Relaxed structures from a DFT study of these cases:
- bis(ethylbenzene)molybdenum adsorbed on a full inhibitor layer of ethanol (bound by EtOH → C2H5O* + ½ H2; 5.9 per nm²) on bare Mo(110)
- the reaction Mo(PhEt)2 → C16H19Mo* + H* (by C-H scission; Mo(PhEt)2 = bis(ethylbenzene)molybdenum) at a full inhibitor layer of ethanol (bound by EtOH → C2H5O* + ½ H2; 5.9 per nm²) on bare Mo(110)
- the reaction Mo(PhEt)2 → Mo(PhEt)* + PhEt* (Mo(PhEt)2 = bis(ethylbenzene)molybdenum) at a full inhibitor layer of ethanol (bound by EtOH → C2H5O* + ½ H2; 5.9 per nm²) on bare Mo(110)
- the reaction [C2H5O]* + Mo(PhEt)2 → [C2H5O]Mo(PhEt)* + PhEt (Mo(PhEt)2 = bis(ethylbenzene)molybdenum) at a full inhibitor layer of ethanol (bound by EtOH → C2H5O* + ½ H2; 5.9 per nm²) on bare Mo(110)
- bis(ethylbenzene)molybdenum adsorbed on a full inhibitor layer of ethanol (bound by EtOH → C2H5O* + ½ H2; 5.9 per nm²), less one molecule per cell, on bare Mo(110)
- the reaction Mo(PhEt)2 → C16H19Mo* + H* (by C-H scission; Mo(PhEt)2 = bis(ethylbenzene)molybdenum) at a full inhibitor layer of ethanol (bound by EtOH → C2H5O* + ½ H2; 5.9 per nm²), less one molecule per cell, on bare Mo(110)
- the reaction [C2H5O]* + Mo(PhEt)2 → [C2H5O]Mo(PhEt)* + PhEt (Mo(PhEt)2 = bis(ethylbenzene)molybdenum) at a full inhibitor layer of ethanol (bound by EtOH → C2H5O* + ½ H2; 5.9 per nm²), less one molecule per cell, on bare Mo(110)

They can include metastable forms and reference structures, such as a clean host or a free molecule. Learned potentials proposed many of the starting structures, and made any amorphous part.

A slab (C32H60Mo89O8), relaxed in r2SCAN+rVV10 with the first 44 atoms held:
189
Lattice="12.9631 0 0 -6.1003 11.8623 0 0 0 30" pbc="T T F"
Mo 6.482 0 6
Mo 9.15 0.539 6
Mo 11.819 1.078 6
Mo 1.525 1.618 6
Mo 4.194 2.157 6
Mo 6.863 2.696 6
Mo 9.532 3.235 6
Mo -0.762 3.774 6
Mo 1.906 4.314 6
Mo 4.575 4.853 6
Mo 7.244 5.392 6
Mo -3.05 5.931 6
Mo -0.381 6.47 6
Mo 2.288 7.01 6
Mo 4.957 7.549 6
Mo 7.625 8.088 6
Mo -2.669 8.627 6
Mo 0 9.166 6
Mo 2.669 9.706 6
Mo 5.338 10.245 6
Mo -4.957 10.784 6
Mo -2.288 11.323 6
Mo 0 0 8.223
Mo 2.669 0.539 8.223
Mo 5.338 1.078 8.223
Mo 8.007 1.618 8.223
Mo 10.676 2.157 8.223
Mo 0.381 2.696 8.223
Mo 3.05 3.235 8.223
Mo 5.719 3.774 8.223
Mo 8.388 4.314 8.223
Mo -1.906 4.853 8.223
Mo 0.763 5.392 8.223
Mo 3.431 5.931 8.223
Mo 6.1 6.47 8.223
Mo 8.769 7.01 8.223
Mo -1.525 7.549 8.223
Mo 1.144 8.088 8.223
Mo 3.813 8.627 8.223
Mo 6.482 9.166 8.223
Mo -3.813 9.706 8.223
Mo -1.144 10.245 8.223
Mo 1.525 10.784 8.223
Mo 4.194 11.323 8.223
Mo 9.151 0.515 10.412
Mo 6.852 2.689 10.445
Mo 9.507 3.2 10.433
Mo -0.755 3.77 10.443
Mo 4.545 4.842 10.443
Mo 9.906 5.933 10.432
Mo 4.931 7.524 10.442
Mo 7.64 8.101 10.447
Mo 11.827 1.057 10.46
Mo 1.527 1.617 10.477
Mo 4.181 2.154 10.463
Mo 1.893 4.339 10.456
Mo 7.252 5.416 10.454
Mo -0.386 6.472 10.499
Mo 2.283 7.006 10.492
Mo -2.689 8.614 10.457
Mo -0.01 9.158 10.483
Mo 2.676 9.702 10.451
Mo 5.354 10.247 10.481
Mo -4.93 10.808 10.486
Mo -2.286 11.33 10.459
Mo 0.411 11.855 10.454
Mo 10.613 2.088 12.469
Mo 8.43 4.306 12.522
Mo 6.153 6.462 12.488
Mo 6.487 9.081 12.534
Mo 5.317 1.094 12.613
Mo 2.943 3.321 12.643
Mo 5.718 3.737 12.626
Mo -1.969 4.732 12.565
Mo -1.639 7.468 12.613
Mo 1.083 8.161 12.644
Mo 3.884 8.618 12.623
Mo -3.742 9.748 12.589
Mo -1.18 10.242 12.629
Mo 1.596 10.839 12.566
Mo 0.263 2.68 12.658
Mo 0.681 5.514 12.679
Mo 3.461 5.956 12.725
Mo 4.179 11.227 12.668
Mo 0.011 0.084 12.766
Mo 2.727 0.633 12.769
Mo 7.937 1.589 12.767
Mo 8.837 6.955 12.918
O 7.619 10.074 14.02
O -0.421 4.248 14.133
O -0.049 7.087 14.087
O 0.516 9.875 14.083
O 5.401 11.658 14.329
C 7.427 3.27 14.395
H 8.097 4.202 14.435
O 3.735 7.316 14.373
H -3.807 11.739 14.482
Mo 4.045 2.342 14.644
O 3.372 4.419 14.569
H 5.763 4.673 14.589
C 6.042 3.62 14.839
O 8.59 6.858 14.85
H 5.767 7.345 14.765
H 11.485 1.688 15.124
H 9.164 2.223 15.087
H 10.793 3.706 15.063
H 1.967 5.775 15.127
C 2.838 0.654 15.161
C 8.082 2.209 15.159
C -1.293 4.337 15.276
H -1.664 5.363 15.333
C 4.805 7.13 15.282
H 7.22 8.522 15.286
C 11.158 0.669 15.39
H 1.116 1.95 15.374
H 1.529 4.088 15.422
C 7.31 9.605 15.352
C 0.805 10.341 15.419
H 2.947 10.619 15.393
H -1.531 11.259 15.446
H 0.654 11.426 15.426
H 10.072 0.679 15.457
C 2.338 4.812 15.489
C -0.038 7.256 15.515
H -1.501 8.84 15.528
H 4.833 6.079 15.583
H 2.439 8.953 15.561
H 6.349 10.042 15.604
H -2.185 7.246 15.719
H 0.828 7.862 15.783
C 3.941 0.13 15.935
C 1.986 1.564 15.894
H 9.147 5.194 15.919
H 7.416 5.509 15.853
C 8.395 5.998 15.942
C 2.198 9.973 15.859
H 0.108 6.275 15.965
C -1.33 7.866 15.992
C 5.575 3.201 16.134
H -3.634 9.523 16.081
H 0.072 9.887 16.084
H 4.657 9.064 16.222
C 7.566 1.819 16.44
C -4.601 9.938 16.376
C 4.685 8.014 16.505
H -4.494 11.004 16.54
H -0.379 2.871 16.58
C -0.703 3.911 16.602
H 12.835 0.199 16.674
C 11.75 0.264 16.722
H 4.871 3.832 16.663
C 6.374 2.322 16.897
H 0.135 4.528 16.918
C 2.777 4.977 16.933
H 2.281 10.051 16.947
H 9.105 0.406 17.017
H 3.642 5.625 17.036
H 3.774 7.786 17.062
H -1.31 7.984 17.08
H 5.253 11.164 17.055
H 5.54 7.852 17.167
C 4.008 0.251 17.341
C 2.127 1.742 17.265
C 8.448 6.688 17.294
H 8.074 9.489 17.329
H -1.483 4.005 17.361
H 2.991 4.022 17.412
H -3.58 7.223 17.447
H 7.628 7.395 17.408
H 11.49 1.008 17.477
C 8.425 1.125 17.466
H 1.962 5.448 17.491
H 9.842 2.752 17.626
H -0.097 11.467 17.616
H 1.424 2.386 17.783
H 6.071 2.109 17.917
H -1.296 10.242 17.924
C 3.105 1.071 18.004
H 7.783 0.557 18.148
H 8.348 5.928 18.074
C -1.069 11.304 18.088
C 9.217 2.147 18.284
H 8.537 2.825 18.805
H 9.86 1.666 19.025
H 3.144 1.192 19.078
C -0.956 11.566 19.582
H 5.391 0.748 19.788
H -0.17 10.947 20.015
H -1.886 11.335 20.105

A slab (C16H40Mo88O8), relaxed in r2SCAN+rVV10 with the first 44 atoms held:
152
Lattice="12.9631 0 0 -6.1003 11.8623 0 0 0 25" pbc="T T F"
Mo 6.482 0 6
Mo 9.15 0.539 6
Mo 11.819 1.078 6
Mo 1.525 1.618 6
Mo 4.194 2.157 6
Mo 6.863 2.696 6
Mo 9.532 3.235 6
Mo -0.762 3.774 6
Mo 1.906 4.314 6
Mo 4.575 4.853 6
Mo 7.244 5.392 6
Mo -3.05 5.931 6
Mo -0.381 6.47 6
Mo 2.288 7.01 6
Mo 4.957 7.549 6
Mo 7.625 8.088 6
Mo -2.669 8.627 6
Mo 0 9.166 6
Mo 2.669 9.706 6
Mo 5.338 10.245 6
Mo -4.957 10.784 6
Mo -2.288 11.323 6
Mo 0 0 8.223
Mo 2.669 0.539 8.223
Mo 5.338 1.078 8.223
Mo 8.007 1.618 8.223
Mo 10.676 2.157 8.223
Mo 0.381 2.696 8.223
Mo 3.05 3.235 8.223
Mo 5.719 3.774 8.223
Mo 8.388 4.314 8.223
Mo -1.906 4.853 8.223
Mo 0.763 5.392 8.223
Mo 3.431 5.931 8.223
Mo 6.1 6.47 8.223
Mo 8.769 7.01 8.223
Mo -1.525 7.549 8.223
Mo 1.144 8.088 8.223
Mo 3.813 8.627 8.223
Mo 6.482 9.166 8.223
Mo -3.813 9.706 8.223
Mo -1.144 10.245 8.223
Mo 1.525 10.784 8.223
Mo 4.194 11.323 8.223
Mo 9.136 0.528 10.441
Mo 1.535 1.59 10.437
Mo 9.534 3.213 10.431
Mo 4.939 7.531 10.44
Mo 2.686 9.715 10.421
Mo 6.486 0.002 10.466
Mo 11.817 1.055 10.461
Mo 4.197 2.169 10.467
Mo 6.859 2.691 10.461
Mo -0.748 3.776 10.456
Mo 1.902 4.302 10.454
Mo 4.561 4.854 10.456
Mo 7.26 5.393 10.494
Mo 9.905 5.926 10.452
Mo -0.391 6.462 10.48
Mo 2.259 6.994 10.458
Mo 7.631 8.092 10.476
Mo -2.689 8.62 10.461
Mo 0.001 9.17 10.476
Mo 5.334 10.251 10.453
Mo -4.964 10.774 10.461
Mo -2.267 11.331 10.48
Mo 10.574 2.126 12.531
Mo 6.045 6.519 12.528
Mo 3.779 8.636 12.539
Mo 2.573 0.476 12.599
Mo 8.011 1.712 12.587
Mo 0.286 2.671 12.614
Mo 3.04 3.168 12.598
Mo -1.918 4.748 12.579
Mo 3.409 5.803 12.649
Mo 1.21 8.127 12.563
Mo 6.453 9.064 12.57
Mo -3.75 9.768 12.624
Mo -1.2 10.202 12.606
Mo 1.544 10.835 12.606
Mo -0.021 0.115 12.679
Mo 5.341 1.196 12.743
Mo 5.704 3.759 12.66
Mo 8.394 4.341 12.686
Mo 0.847 5.424 12.724
Mo -1.549 7.485 12.662
Mo 4.158 11.24 12.672
Mo 8.93 6.99 12.776
O -0.353 4.236 14.049
O 8.049 8.643 14.014
O -0.043 11.371 14.044
O 5.075 5.444 14.069
O 0.165 7.052 14.077
O 3.597 1.519 14.156
O 8.303 5.661 14.349
O 5.555 11.38 14.303
H 11.338 1.339 15.216
H 8.177 0.572 15.361
H 2.137 0.844 15.421
C 3.231 0.912 15.405
H 10.072 5.487 15.385
C 5.268 5.903 15.418
C 0.537 7.376 15.431
H 1.34 8.124 15.389
C 7.696 8.781 15.401
C 0.256 11.291 15.449
H -2.49 11.748 15.383
C 11.347 0.266 15.474
C -0.523 4.123 15.465
H 4.873 6.925 15.468
H 6.902 9.531 15.453
H 8.866 3.312 15.576
H -1.414 3.507 15.636
C 8.991 5.46 15.581
H 6.345 5.93 15.601
H 0.777 10.342 15.616
H 6.733 1.545 15.66
H 0.849 2.499 15.721
H 7.286 7.823 15.727
H -1.09 8.744 15.666
H 4.233 11.86 15.794
C 7.216 0.591 15.888
H 1.582 4.098 15.861
H -0.725 5.121 15.861
H 0.965 6.476 15.886
H -3.68 10.137 15.879
H -0.686 11.263 16.006
C 0.694 3.51 16.105
H 0.392 0.132 16.242
C 8.603 4.149 16.231
H 3.508 4.952 16.185
H 8.757 6.3 16.248
C -0.653 7.894 16.197
H -3.294 8.44 16.182
C -4.083 9.189 16.238
H 4.985 3.981 16.296
H -1.426 7.128 16.288
H 7.527 4.105 16.418
C 4.58 4.988 16.391
C 12.33 0.003 16.595
C 3.728 1.653 16.62
H 4.813 1.761 16.609
H 3.276 2.64 16.693
H 7.406 0.536 16.964
H 6.125 10.852 16.986
H 0.576 3.465 17.191
H 9.126 4.034 17.185
H -0.356 8.215 17.199
H -4.387 9.307 17.282
H 12.156 0.703 17.417
H 4.732 5.333 17.417
H 3.453 1.085 17.514
